Relaxed surfaces of ZnSc8Ti9N18 (C2/m)

Miller indices refer to the conventional cell with roughly a = 13.4 Å, b = 9.2 Å, c = 6.2 Å, beta = 103.4°. A slab's termination, or an adsorbate's site, needn't be the most stable one. Unless it was free, the lattice is the bulk crystal's, which may come from another functional.

A (100) slab (36 N, 16 Sc, 18 Ti and 2 Zn atoms), relaxed in r2SCAN with the first 24 atoms held:
72
Lattice="6.1662 0 0 0 9.1783 0 0 0 25.852" pbc="T T F"
N 2.959 0 11.797
Ti 1.47 1.51 11.837
Sc 4.553 1.556 11.837
N 2.939 3.059 11.788
Ti 1.47 4.589 11.837
Zn 4.553 4.589 11.837
N 2.939 6.119 11.788
Sc 4.553 7.622 11.837
Ti 1.47 7.669 11.837
N 6.147 0 11.877
N 0 3.059 11.886
N 0 6.119 11.886
Sc 3.039 0 14.012
Ti 6.122 0 13.991
N 1.437 1.533 13.971
N 4.637 1.535 14.047
Sc 3.048 3.072 13.991
Ti 6.121 3.063 14.001
N 1.445 4.589 13.966
Sc 3.048 6.107 13.991
Ti 6.121 6.115 14.001
N 1.437 7.645 13.971
N 4.637 7.643 14.047
N 4.651 4.589 14.061
N 3.037 0 7.505
N 5.963 0 7.46
Sc 1.428 1.53 7.497
N 3.038 3.06 7.501
N 5.957 3.062 7.467
Sc 1.431 4.589 7.505
N 3.038 6.119 7.501
N 5.957 6.116 7.467
Sc 1.428 7.649 7.497
Ti 4.499 4.589 7.639
Ti 4.494 1.534 7.654
Ti 4.494 7.644 7.654
N 4.474 1.535 9.615
N 4.459 4.589 9.587
N 4.474 7.643 9.615
Ti 2.951 0 9.683
Sc 6.093 0 9.685
N 1.492 1.537 9.663
Ti 2.943 3.06 9.691
Sc 6.086 3.069 9.706
N 1.488 4.589 9.669
Ti 2.943 6.118 9.691
Sc 6.086 6.109 9.706
N 1.492 7.641 9.663
N 6.076 0 16.126
N 3.11 0 16.239
Sc 1.481 1.518 16.178
Ti 4.637 1.524 16.174
N 3.109 3.059 16.238
N 6.086 3.052 16.201
Sc 1.479 4.589 16.167
Ti 4.632 4.589 16.197
N 3.109 6.12 16.238
N 6.086 6.127 16.201
Sc 1.481 7.66 16.178
Ti 4.637 7.654 16.174
Ti 3.132 0 18.203
Ti 3.07 3.061 18.203
Ti 3.07 6.117 18.203
Zn 0.064 0 18.32
N 4.53 1.531 18.317
N 4.53 7.648 18.317
N 1.653 1.545 18.385
Sc 6.146 3.015 18.373
N 1.625 4.589 18.395
N 4.548 4.589 18.352
Sc 6.146 6.163 18.373
N 1.653 7.633 18.385

A (100) slab (36 N, 16 Sc, 18 Ti and 2 Zn atoms), relaxed in r2SCAN:
72
Lattice="6.1662 0 0 0 9.1783 0 0 0 25.8641" pbc="T T F"
N 6.052 0 7.445
N 3.126 0 7.544
Sc 1.516 1.52 7.532
N 3.139 3.049 7.518
N 6.059 3.051 7.487
Sc 1.532 4.589 7.511
N 3.139 6.13 7.518
N 6.059 6.127 7.487
Sc 1.516 7.658 7.532
Ti 4.592 1.526 7.683
Ti 4.601 4.589 7.664
Ti 4.592 7.652 7.683
Zn 0.02 0 9.636
N 4.553 1.532 9.621
N 4.58 4.589 9.625
N 4.553 7.647 9.621
Ti 3.031 0 9.702
N 1.607 1.528 9.685
Sc 0.031 3.043 9.702
Ti 3.052 3.095 9.698
N 1.583 4.589 9.669
Sc 0.031 6.135 9.702
Ti 3.052 6.083 9.698
N 1.607 7.651 9.685
N 3.054 0 11.809
Ti 1.562 1.522 11.849
Sc 4.662 1.516 11.833
N 3.054 3.053 11.815
Ti 1.583 4.589 11.807
N 3.054 6.125 11.815
Ti 1.562 7.657 11.849
Sc 4.662 7.662 11.833
N 0.097 0 11.885
N 0.081 3.052 11.896
Sc 4.655 4.589 11.854
N 0.081 6.126 11.896
Sc 3.125 0 14.01
N 1.532 1.537 13.968
N 4.725 1.536 14.049
Ti 0.051 3.067 14.015
Sc 3.117 3.073 14.031
N 1.516 4.589 13.979
Ti 0.051 6.111 14.015
Sc 3.117 6.105 14.031
N 1.532 7.641 13.968
N 4.725 7.642 14.049
Ti 0.03 0 14.057
N 4.726 4.589 14.056
N 0.03 0 16.196
N 3.2 0 16.239
Sc 1.583 1.546 16.163
Ti 4.727 1.494 16.167
N 0.006 3.062 16.179
N 3.227 3.057 16.243
Zn 1.593 4.589 16.228
Ti 4.749 4.589 16.162
N 0.006 6.117 16.179
N 3.227 6.121 16.243
Sc 1.583 7.632 16.163
Ti 4.727 7.684 16.167
Ti 3.179 0 18.2
Ti 3.187 3.063 18.181
Ti 3.187 6.115 18.181
N 4.64 1.541 18.346
Sc 0.098 3.069 18.332
N 4.653 4.589 18.32
Sc 0.098 6.109 18.332
N 4.64 7.638 18.346
Sc 0.081 0 18.353
N 1.72 1.538 18.378
N 1.728 4.589 18.419
N 1.72 7.64 18.378
